Relaxed surfaces of YNaS4 (P4/nbm)

Miller indices refer to the conventional cell with roughly a = 5.8 Å, c = 7.3 Å. A slab's termination, or an adsorbate's site, needn't be the most stable one. Unless it was free, the lattice is the bulk crystal's, which may come from another functional.

A (001) slab (4 Na, 16 S and 4 Y atoms), relaxed in r2SCAN+rVV10:
24
Lattice="5.8406 0 0 0 5.8406 0 0 0 29.6537" pbc="T T F"
Na 2.92 2.92 7.995
S 3.634 0.77 9.597
S 0.77 2.207 9.597
S 5.071 3.634 9.597
S 2.207 5.071 9.597
Y 0 0 11.158
Y 2.92 2.92 11.328
S 2.149 0.713 12.899
S 5.128 2.149 12.899
S 0.713 3.692 12.899
S 3.692 5.128 12.899
Na 0 0 14.806
Na 2.92 2.92 14.848
S 3.633 0.771 16.755
S 0.771 2.208 16.755
S 5.069 3.633 16.755
S 2.208 5.069 16.755
Y 0 0 18.326
Y 2.92 2.92 18.496
S 2.151 0.713 20.057
S 5.127 2.151 20.057
S 0.713 3.69 20.057
S 3.69 5.127 20.057
Na 0 0 21.659

A (110) slab (6 Na, 24 S and 6 Y atoms), relaxed in r2SCAN+rVV10:
36
Lattice="7.1768 0 0 0 8.2598 0 0 0 27.6898" pbc="T T F"
S 0.393 2.066 7.767
S 6.784 6.196 7.767
S 5.632 2.065 8.557
S 1.545 6.195 8.557
Y 0 0.001 9.676
Y 0 4.131 9.676
Na 3.588 0 10.005
Na 3.589 4.13 10.005
S 1.652 2.065 10.604
S 5.525 6.195 10.604
S 5.545 1.02 11.829
S 5.544 3.11 11.829
S 1.632 5.15 11.829
S 1.633 7.24 11.829
S 1.71 2.065 12.744
S 5.467 6.195 12.744
Y 0.001 0 13.845
Na 3.588 0 13.845
Y -0.001 4.13 13.845
Na 3.589 4.13 13.845
S 5.467 2.065 14.945
S 1.71 6.195 14.945
S 1.633 1.02 15.861
S 1.632 3.11 15.861
S 5.544 5.15 15.861
S 5.545 7.24 15.861
S 5.525 2.065 17.086
S 1.652 6.194 17.086
Na 3.588 0 17.685
Na 3.589 4.13 17.685
Y 0 -0.001 18.013
Y 0 4.129 18.013
S 1.545 2.065 19.132
S 5.632 6.194 19.132
S 6.784 2.064 19.923
S 0.393 6.194 19.923

A (111) slab (6 Na, 24 S and 6 Y atoms), relaxed in r2SCAN+rVV10:
36
Lattice="8.2598 0 0 4.1299 8.2803 0 0 0 26.0387" pbc="T T F"
S 6.842 5.654 7.61
S 6.409 3.617 7.707
Na 8.085 0.676 8.087
S 5.003 6.422 8.26
S 10.25 5.969 9.185
S 1.998 2.303 9.324
Y 4.039 4.224 9.538
Y 8.293 4.235 9.629
S 5.111 1.731 10.415
S 7.2 1.713 10.497
S 2.025 1.218 11.148
S 6.139 5.196 11.129
Na 8.45 7.319 11.12
Na 3.982 7.229 11.233
S 3.092 4.557 12.181
S 9.267 4.568 12.255
S 6.196 4.093 12.927
Y 4.114 2.104 12.993
Y 8.276 2.097 13.046
S 6.194 0.109 13.111
S 7.253 7.913 13.784
S 5.168 7.925 13.858
Na 4.278 5.253 14.806
S 2.105 2.983 14.891
Na 8.069 5.163 14.919
S 10.381 7.286 14.91
S 5.19 2.489 15.542
S 7.279 2.471 15.624
Y 8.227 8.247 16.41
Y 4.221 8.257 16.501
S 2.132 1.899 16.714
S 6.269 6.513 16.854
S 3.257 6.06 17.779
Na 4.305 3.525 17.952
S 5.981 0.584 18.331
S 9.678 6.828 18.429

A (102) slab (8 Na, 32 S and 8 Y atoms), relaxed in r2SCAN+rVV10:
48
Lattice="5.8406 0 0 0 13.7097 0 0 0 27.0243" pbc="T T F"
S 2.79 8.436 7.731
S 1.112 11.708 7.757
S 5.162 6.398 7.875
Na 0.374 0.678 8.386
Y 0.124 8.997 8.396
S 0.767 5.016 8.541
S 5.231 11.416 8.932
S 3.705 3.532 9.26
Y 2.977 6.302 9.576
S 3.244 9.112 9.666
Na 2.785 12.243 9.883
S 2.194 2.296 10.065
S 0.778 7.858 10.8
S 5.122 0.993 10.909
Y 0.01 3.81 11.005
S 5.073 6.579 11.47
Na 5.823 10.528 11.561
S 0.74 13.445 11.762
S 2.185 5.264 12.124
Y 2.912 1.262 12.617
S 3.667 12.219 12.585
S 3.686 3.991 12.853
Na 2.887 8.012 12.898
S 2.185 10.96 13.392
S 0.735 2.799 13.632
Na 0.033 5.748 14.126
S 5.075 9.768 14.171
S 5.094 1.54 14.439
Y 0.008 12.497 14.407
S 0.735 8.495 14.9
S 2.18 0.314 15.262
Na 2.938 3.231 15.463
S 3.688 7.18 15.554
Y 2.911 9.949 16.02
S 3.639 12.766 16.115
S 2.143 5.902 16.224
S 0.726 11.464 16.959
Na 0.135 1.516 17.141
S 5.517 4.648 17.358
Y 5.784 7.457 17.448
S 5.056 10.227 17.764
S 3.53 2.343 18.092
S 2.153 8.743 18.484
Y 2.796 4.762 18.628
Na 2.546 13.081 18.639
S 3.599 7.362 19.149
S 1.809 2.051 19.267
S 0.13 5.323 19.294

A (001) slab (6 Na, 24 S and 6 Y atoms), relaxed in r2SCAN+rVV10 with the first 14 atoms held:
36
Lattice="5.8406 0 0 0 5.8406 0 0 0 36.8305" pbc="T T F"
Na 0 0 14.827
Na 2.92 2.92 14.827
S 3.671 0.751 16.76
S 0.751 2.169 16.76
S 5.09 3.671 16.76
S 2.169 5.09 16.76
Y 0 0 18.415
Y 2.92 2.92 18.415
S 2.169 0.751 20.07
S 5.09 2.169 20.07
S 0.751 3.671 20.07
S 3.671 5.09 20.07
Na 0 0 22.004
Na 2.92 2.92 22.004
Na 2.92 2.92 7.994
S 3.636 0.767 9.598
S 0.767 2.204 9.598
S 5.073 3.636 9.598
S 2.204 5.073 9.598
Y 0 0 11.165
Y 2.92 2.92 11.324
S 2.151 0.715 12.901
S 5.126 2.151 12.901
S 0.715 3.69 12.901
S 3.69 5.126 12.901
S 3.635 0.77 23.929
S 0.77 2.206 23.929
S 5.071 3.635 23.929
S 2.206 5.071 23.929
Y 0 0 25.506
Y 2.92 2.92 25.665
S 2.153 0.716 27.232
S 5.125 2.153 27.232
S 0.716 3.688 27.232
S 3.688 5.125 27.232
Na 0 0 28.836
